Crystal record: LaZnAl2Si (I4mm)

The starting structure is a guess, made by putting other elements into another crystal's structure, and relaxing or resizing it with learned potentials.

Method
The geometry is from r2SCAN (VASP, 500 eV cutoff) under symmetry constraints. Single-point runs followed with the hybrid HSE06 (VASP) and RPA@r2SCAN (VASP). Values from the machine-learned potential PET-OMAD-S follow a separate relaxation.

Computing times, on virtual CPUs of a shared Intel Xeon server
Method | k-points | One run
r2SCAN (VASP) | 10×10×10 | not given
r2SCAN (GPAW) | 10×10×10 | 3.8 min on 8 CPUs
r2SCAN+D3(BJ) (VASP) | 10×10×10 | not given
r2SCAN-L (VASP) | 10×10×10 | not given
HSE06 (VASP) | 8×8×8 | not given
HSE03 (VASP) | 8×8×8 | not given
RPA@r2SCAN (VASP) | n/a | not given
PET-OMAD-S | n/a | under 1 s on 1 CPU
One run is the wall time to compute the 5-atom cell from scratch, at fixed geometry with those k-points, plus any analysis of its bands, orbitals and charges, which differs between methods. HSE06 (VASP) takes its exact exchange from every second k-point along each axis. HSE03 (VASP) takes its exact exchange from every second k-point along each axis. The RPA's time for a cell covers about twenty starts of its program, on the primitive cell and several k-meshes, which count as one run.

The RPA's numerical error is about 5 meV per atom in a crystal with a clear gap and 15 in one without, or at times three times that, so it doesn't resolve smaller differences. HSE06 tends to make a metal's bands too wide and its moments too large, so a GGA is often nearer to measurement. The density of states is a broadened average over interpolated bands, and can be 20% or more from the value at the Fermi level itself.

Structure
The crystal is tetragonal (I4mm). Its primitive cell in JSON:
{"lattice_angstrom": [[-4.2499, 0.0, 0.0], [0.0, 4.2499, 0.0], [2.125, -2.125, -5.3608]], "species": ["Al", "Al", "Si", "Zn", "La"], "fractional": [[0.7549, 0.2549, 0.5097], [0.2549, 0.7549, 0.5097], [0.3956, 0.3956, 0.7911], [0.6244, 0.6244, 0.2488], [0.0027, 0.0027, 0.0053]]}

Stability
At 0 K, PET-OMAD-S finds no imaginary vibration in a supercell of 40 atoms.

Properties
Property | Method and value
Formation energy (eV/atom) | r2SCAN gives −0.484, RPA@r2SCAN gives −0.430, PET-OMAD-S gives −0.420
Volume per atom (Å³) | r2SCAN gives 19.37, PET-OMAD-S gives 18.73
Bulk modulus (GPa) | PET-OMAD-S gives 81
Density of states at E_F (states/eV per atom) | r2SCAN gives 0.47, HSE06 gives 0.40

It has no band gap in r2SCAN. It has none in HSE06 or HSE03 either.